Relaxed surfaces of Sr3Ag2 (P4/mbm)

Miller indices refer to the conventional cell with roughly a = 8.7 Å, c = 4.7 Å. A slab's termination, or an adsorbate's site, needn't be the most stable one. Unless it was free, the lattice is the bulk crystal's, which may come from another functional.

A (310) slab (12 Ag and 18 Sr atoms), relaxed in RPBE with the first 10 atoms held:
30
Lattice="4.7345 0 0 0 28.076 0 0 0 22.4446" pbc="T T F"
Ag 0 16.82 10.508
Sr 2.367 3.262 10.748
Sr 2.367 7.948 10.767
Ag 0 0.715 11.197
Sr 0 11.23 11.222
Ag 0 21.746 11.248
Sr 0 25.268 11.222
Sr 2.367 14.512 11.677
Sr 2.367 19.198 11.697
Ag 0 5.641 11.937
Sr 2.367 11.682 8.041
Ag 0 25.246 7.971
Sr 2.367 16.077 8.079
Sr 0 5.633 8.249
Sr 0 19.584 8.34
Ag 0 2.186 8.628
Ag 0 9.158 8.581
Sr 2.367 27.664 8.808
Sr 2.367 22.983 8.998
Ag 0 13.974 9.209
Ag 0 8.487 13.235
Sr 2.367 27.553 13.446
Sr 2.367 22.873 13.637
Ag 0 20.275 13.816
Ag 0 13.303 13.864
Sr 0 2.877 14.105
Sr 0 16.828 14.196
Sr 2.367 6.384 14.365
Sr 2.367 10.779 14.403
Ag 0 25.291 14.473

A (310) slab (12 Ag and 18 Sr atoms), relaxed in RPBE with the first 17 atoms held:
30
Lattice="4.7345 0 0 0 28.076 0 0 0 22.4446" pbc="T T F"
Ag 0 25.246 6.721
Sr 2.367 11.682 6.791
Sr 2.367 16.077 6.829
Sr 0 5.633 6.999
Sr 0 19.584 7.09
Ag 0 9.158 7.331
Ag 0 2.186 7.378
Sr 2.367 27.664 7.558
Sr 2.367 22.983 7.748
Ag 0 13.974 7.959
Ag 0 16.82 9.258
Sr 2.367 3.262 9.498
Sr 2.367 7.948 9.517
Ag 0 0.715 9.947
Sr 0 11.23 9.972
Ag 0 21.746 9.998
Sr 0 25.268 9.972
Sr 2.367 19.123 10.354
Sr 2.367 14.482 10.459
Ag 0 5.66 10.731
Ag 0 8.488 11.992
Sr 2.367 27.543 12.204
Sr 2.367 22.83 12.36
Ag 0 20.23 12.503
Ag 0 13.29 12.633
Sr 0 2.873 12.858
Sr 0 16.826 12.934
Sr 2.367 6.389 13.134
Sr 2.367 10.769 13.158
Ag 0 25.261 13.215

A (310) slab with N added as an adsorbate (24 Ag, 1 N and 36 Sr atoms), relaxed in RPBE with the first 34 atoms held:
61
Lattice="9.469 0 0 0 28.076 0 0 0 22.4446" pbc="T T F"
Ag 0 25.246 6.721
Ag 4.734 25.246 6.721
Sr 2.367 11.682 6.791
Sr 7.102 11.682 6.791
Sr 2.367 16.077 6.829
Sr 7.102 16.077 6.829
Sr 0 5.633 6.999
Sr 4.734 5.633 6.999
Sr 0 19.584 7.09
Sr 4.734 19.584 7.09
Ag 0 9.158 7.331
Ag 4.734 9.158 7.331
Ag 0 2.186 7.378
Ag 4.734 2.186 7.378
Sr 2.367 27.664 7.558
Sr 7.102 27.664 7.558
Sr 2.367 22.983 7.748
Sr 7.102 22.983 7.748
Ag 0 13.974 7.959
Ag 4.734 13.974 7.959
Ag 0 16.82 9.258
Ag 4.734 16.82 9.258
Sr 2.367 3.262 9.498
Sr 7.102 3.262 9.498
Sr 2.367 7.948 9.517
Sr 7.102 7.948 9.517
Ag 0 0.715 9.947
Ag 4.734 0.715 9.947
Sr 0 11.23 9.972
Sr 4.734 11.23 9.972
Ag 0 21.746 9.998
Ag 4.734 21.746 9.998
Sr 0 25.268 9.972
Sr 4.734 25.268 9.972
Sr 2.367 19.117 10.373
Sr 7.102 19.126 10.371
Sr 2.367 14.499 10.471
Sr 7.102 14.497 10.466
Ag 4.76 5.765 10.655
Ag 9.443 5.765 10.655
N 2.367 2.291 11.933
Ag 4.742 8.538 12.019
Ag 9.462 8.538 12.019
Sr 2.367 27.937 12.08
Sr 7.102 27.576 12.19
Sr 2.367 22.811 12.37
Sr 7.102 22.872 12.378
Ag 4.743 20.244 12.52
Ag 9.46 20.244 12.52
Ag 4.743 13.311 12.607
Ag 9.46 13.311 12.607
Sr 0.269 2.946 12.735
Sr 4.465 2.946 12.735
Sr 4.739 16.824 12.948
Sr 9.465 16.824 12.948
Sr 7.102 6.389 13.112
Sr 2.367 6.515 13.145
Sr 7.102 10.825 13.199
Sr 2.367 10.861 13.19
Ag 0.054 25.329 13.212
Ag 4.681 25.329 13.212

A (310) slab with N added as an adsorbate (24 Ag, 1 N and 36 Sr atoms), relaxed in RPBE with the first 34 atoms held:
61
Lattice="9.469 0 0 0 28.076 0 0 0 22.4446" pbc="T T F"
Ag 0 25.246 6.721
Ag 4.734 25.246 6.721
Sr 2.367 11.682 6.791
Sr 7.102 11.682 6.791
Sr 2.367 16.077 6.829
Sr 7.102 16.077 6.829
Sr 0 5.633 6.999
Sr 4.734 5.633 6.999
Sr 0 19.584 7.09
Sr 4.734 19.584 7.09
Ag 0 9.158 7.331
Ag 4.734 9.158 7.331
Ag 0 2.186 7.378
Ag 4.734 2.186 7.378
Sr 2.367 27.664 7.558
Sr 7.102 27.664 7.558
Sr 2.367 22.983 7.748
Sr 7.102 22.983 7.748
Ag 0 13.974 7.959
Ag 4.734 13.974 7.959
Ag 0 16.82 9.258
Ag 4.734 16.82 9.258
Sr 2.367 3.262 9.498
Sr 7.102 3.262 9.498
Sr 2.367 7.948 9.517
Sr 7.102 7.948 9.517
Ag 0 0.715 9.947
Ag 4.734 0.715 9.947
Sr 0 11.23 9.972
Sr 4.734 11.23 9.972
Ag 0 21.746 9.998
Ag 4.734 21.746 9.998
Sr 0 25.268 9.972
Sr 4.734 25.268 9.972
Sr 2.367 19.118 10.342
N 2.367 11.591 10.439
Sr 7.102 14.538 10.442
Sr 7.102 19.101 10.357
Sr 2.367 14.083 10.469
Ag 0.018 5.637 10.707
Ag 4.717 5.637 10.707
Ag 4.78 8.398 11.994
Ag 9.423 8.398 11.994
Sr 2.367 27.523 12.214
Sr 7.102 27.537 12.214
Sr 2.367 22.817 12.352
Sr 7.102 22.81 12.357
Ag 0.012 20.211 12.507
Ag 4.722 20.211 12.507
Sr 2.367 10.92 12.725
Ag 4.989 13.336 12.769
Ag 9.215 13.336 12.769
Sr 0.012 2.846 12.871
Sr 4.723 2.846 12.871
Sr 0.029 16.814 12.899
Sr 4.706 16.814 12.899
Sr 7.102 6.292 13.109
Sr 2.367 6.369 13.129
Sr 7.102 10.659 13.229
Ag 4.739 25.24 13.213
Ag 9.465 25.24 13.213

A (310) slab with N added as an adsorbate (24 Ag, 1 N and 36 Sr atoms), relaxed in RPBE with the first 34 atoms held:
61
Lattice="9.469 0 0 0 28.076 0 0 0 22.4446" pbc="T T F"
Ag 0 25.246 6.721
Ag 4.734 25.246 6.721
Sr 2.367 11.682 6.791
Sr 7.102 11.682 6.791
Sr 2.367 16.077 6.829
Sr 7.102 16.077 6.829
Sr 0 5.633 6.999
Sr 4.734 5.633 6.999
Sr 0 19.584 7.09
Sr 4.734 19.584 7.09
Ag 0 9.158 7.331
Ag 4.734 9.158 7.331
Ag 0 2.186 7.378
Ag 4.734 2.186 7.378
Sr 2.367 27.664 7.558
Sr 7.102 27.664 7.558
Sr 2.367 22.983 7.748
Sr 7.102 22.983 7.748
Ag 0 13.974 7.959
Ag 4.734 13.974 7.959
Ag 0 16.82 9.258
Ag 4.734 16.82 9.258
Sr 2.367 3.262 9.498
Sr 7.102 3.262 9.498
Sr 2.367 7.948 9.517
Sr 7.102 7.948 9.517
Ag 0 0.715 9.947
Ag 4.734 0.715 9.947
Sr 0 11.23 9.972
Sr 4.734 11.23 9.972
Ag 0 21.746 9.998
Ag 4.734 21.746 9.998
Sr 0 25.268 9.972
Sr 4.734 25.268 9.972
Sr 7.102 19.1 10.374
Sr 7.102 14.515 10.5
Sr 2.367 18.802 10.649
Ag 0.004 5.626 10.705
Ag 4.731 5.626 10.705
Sr 2.367 14.753 10.769
Ag 0.003 8.481 11.989
Ag 4.731 8.48 11.988
N 2.367 16.822 12.118
Sr 2.367 27.545 12.211
Sr 7.102 27.54 12.216
Sr 2.367 22.807 12.337
Sr 7.101 22.872 12.344
Ag 4.835 20.32 12.562
Ag 9.368 20.32 12.562
Ag 4.823 13.204 12.72
Ag 9.38 13.203 12.719
Sr 0.002 2.856 12.868
Sr 4.732 2.857 12.868
Sr 2.367 6.364 13.118
Sr 7.102 6.351 13.107
Sr 0.262 16.848 13.088
Sr 4.472 16.848 13.088
Sr 7.101 10.696 13.187
Sr 2.368 10.751 13.197
Ag 0.018 25.267 13.212
Ag 4.717 25.267 13.212

A (310) slab (24 Ag and 36 Sr atoms), relaxed in RPBE with the first 34 atoms held:
60
Lattice="9.469 0 0 0 28.076 0 0 0 22.4446" pbc="T T F"
Ag 0 25.246 6.721
Ag 4.734 25.246 6.721
Sr 2.367 11.682 6.791
Sr 7.102 11.682 6.791
Sr 2.367 16.077 6.829
Sr 7.102 16.077 6.829
Sr 0 5.633 6.999
Sr 4.734 5.633 6.999
Sr 0 19.584 7.09
Sr 4.734 19.584 7.09
Ag 0 9.158 7.331
Ag 4.734 9.158 7.331
Ag 0 2.186 7.378
Ag 4.734 2.186 7.378
Sr 2.367 27.664 7.558
Sr 7.102 27.664 7.558
Sr 2.367 22.983 7.748
Sr 7.102 22.983 7.748
Ag 0 13.974 7.959
Ag 4.734 13.974 7.959
Ag 0 16.82 9.258
Ag 4.734 16.82 9.258
Sr 2.367 3.262 9.498
Sr 7.102 3.262 9.498
Sr 2.367 7.948 9.517
Sr 7.102 7.948 9.517
Ag 0 0.715 9.947
Ag 4.734 0.715 9.947
Sr 0 11.23 9.972
Sr 4.734 11.23 9.972
Ag 0 21.746 9.998
Ag 4.734 21.746 9.998
Sr 0 25.268 9.972
Sr 4.734 25.268 9.972
Sr 2.367 19.107 10.369
Sr 7.102 19.108 10.369
Sr 2.367 14.485 10.468
Sr 7.102 14.485 10.468
Ag 0.001 5.651 10.717
Ag 4.734 5.651 10.717
Ag 4.735 8.504 11.998
Ag 9.468 8.504 11.998
Sr 2.367 27.539 12.213
Sr 7.102 27.543 12.21
Sr 2.367 22.818 12.357
Sr 7.102 22.821 12.358
Ag -0.001 20.221 12.517
Ag 4.735 20.221 12.517
Ag 0 13.298 12.613
Ag 4.735 13.298 12.613
Sr 0.003 2.876 12.871
Sr 4.732 2.876 12.871
Sr 0 16.81 12.952
Sr 4.734 16.81 12.952
Sr 2.367 6.399 13.125
Sr 7.102 6.394 13.123
Sr 2.367 10.802 13.177
Sr 7.102 10.804 13.175
Ag 0.002 25.249 13.215
Ag 4.732 25.249 13.215
